Relaxed crystal structures

ScHf3Zr2 (P-62m), relaxed in r2SCAN:
{"group": "P-62m", "cell": {"a": 5.59, "c": 5.083}, "sites": [["Sc", "1a", 0, 0, 0], ["Hf", "3g", 0.3366, 0, 0.5], ["Zr", "2c", "1/3", "2/3", 0]]}

Sc4ZrN5 (C2/m), relaxed in r2SCAN:
{"group": "C2/m", "cell": {"a": 10.584, "b": 3.195, "c": 7.817, "beta": 119.57}, "sites": [["Zr", "2a", 0, 0, 0], ["Sc", "4i", 0.8024, 0, 0.2028], ["Sc", "4i", 0.6013, 0, 0.404], ["N", "2c", 0, 0, 0.5], ["N", "4i", 0.1992, 0, 0.2987], ["N", "4i", 0.4008, 0, 0.0995]]}
